Relaxed crystal structures

NaAgCuF6 (C2/c), relaxed in r2SCAN:
{"group": "C2/c", "cell": {"a": 5.4, "b": 9.224, "c": 9.145, "beta": 93.22}, "sites": [["Ag", "4a", 0, 0, 0], ["Cu", "4e", 0, 0.3205, 0.25], ["Na", "4e", 0, 0.6565, 0.25], ["F", "8f", 0.8605, 0.1672, 0.13], ["F", "8f", 0.8347, 0.4652, 0.1297], ["F", "8f", 0.2743, 0.3243, 0.1369]]}

NaCuF4 (P-3), relaxed in r2SCAN:
{"group": "P-3", "cell": {"a": 5.258, "c": 9.007}, "sites": [["Cu", "1a", 0, 0, 0], ["Cu", "2d", "2/3", "1/3", 0.2442], ["Na", "2d", "1/3", "2/3", 0.2108], ["Na", "1b", 0, 0, 0.5], ["F", "6g", 0.3364, 0.0681, 0.1137], ["F", "6g", 0.6396, 0.0291, 0.3532]]}

LiCuF4 (P-3), relaxed in r2SCAN:
{"group": "P-3", "cell": {"a": 4.905, "c": 8.728}, "sites": [["Cu", "1a", 0, 0, 0], ["Cu", "2d", "2/3", "1/3", 0.25], ["Li", "2d", "1/3", "2/3", 0.2669], ["Li", "1b", 0, 0, 0.5], ["F", "6g", 0.3327, 0.0192, 0.122], ["F", "6g", 0.6606, 0.0156, 0.3638]]}

Cu5F14 (P-1), relaxed in r2SCAN:
{"group": "P-1", "cell": {"a": 4.793, "b": 9.023, "c": 5.201, "alpha": 91.28, "beta": 90.63, "gamma": 78.99}, "sites": [["Cu", "1a", 0, 0, 0], ["Cu", "2i", 0.8214, 0.3041, 0.7117], ["Cu", "2i", 0.3209, 0.3001, 0.2133], ["F", "2i", 0.1155, 0.3596, 0.9108], ["F", "2i", 0.5343, 0.2408, 0.5114], ["F", "2i", 0.6576, 0.2418, 0.0144], ["F", "2i", 0.9892, 0.3535, 0.4094], ["F", "2i", 0.6086, 0.5012, 0.7456], ["F", "2i", 0.0303, 0.1048, 0.7003], ["F", "2i", 0.2557, 0.102, 0.1677]]}

Cu3Be2F13 (R-3), relaxed in r2SCAN:
{"group": "R-3", "cell": {"a": 4.796, "c": 31.909}, "sites": [["Cu", "3a", 0, 0, 0], ["Cu", "6c", 0, 0, 0.2645], ["Be", "6c", 0, 0, 0.4518], ["F", "3b", 0, 0, 0.5], ["F", "18f", 0.3335, 0.0343, 0.0343], ["F", "18f", 0.6202, 0.9926, 0.103]]}

NaCu2F6 (C2/c), relaxed in r2SCAN:
{"group": "C2/c", "cell": {"a": 5.126, "b": 8.885, "c": 8.775, "beta": 88.97}, "sites": [["Cu", "4a", 0, 0, 0], ["Cu", "4e", 0, 0.3354, 0.25], ["Na", "4e", 0, 0.6659, 0.25], ["F", "8f", 0.8773, 0.167, 0.1218], ["F", "8f", 0.8135, 0.478, 0.1215], ["F", "8f", 0.3102, 0.3521, 0.1219]]}

Cu5F14 (P-1), relaxed in r2SCAN:
{"group": "P-1", "cell": {"a": 4.721, "b": 8.699, "c": 5.27, "alpha": 91.26, "beta": 91.76, "gamma": 75.75}, "sites": [["Cu", "1a", 0, 0, 0], ["Cu", "2i", 0.8429, 0.3003, 0.703], ["Cu", "2i", 0.3356, 0.2931, 0.2121], ["F", "2i", 0.1395, 0.3597, 0.9004], ["F", "2i", 0.554, 0.2264, 0.5139], ["F", "2i", 0.7014, 0.2163, 0.0145], ["F", "2i", 0.9854, 0.3579, 0.3971], ["F", "2i", 0.5896, 0.5034, 0.7503], ["F", "2i", 0.0799, 0.0907, 0.6978], ["F", "2i", 0.2831, 0.085, 0.177]]}
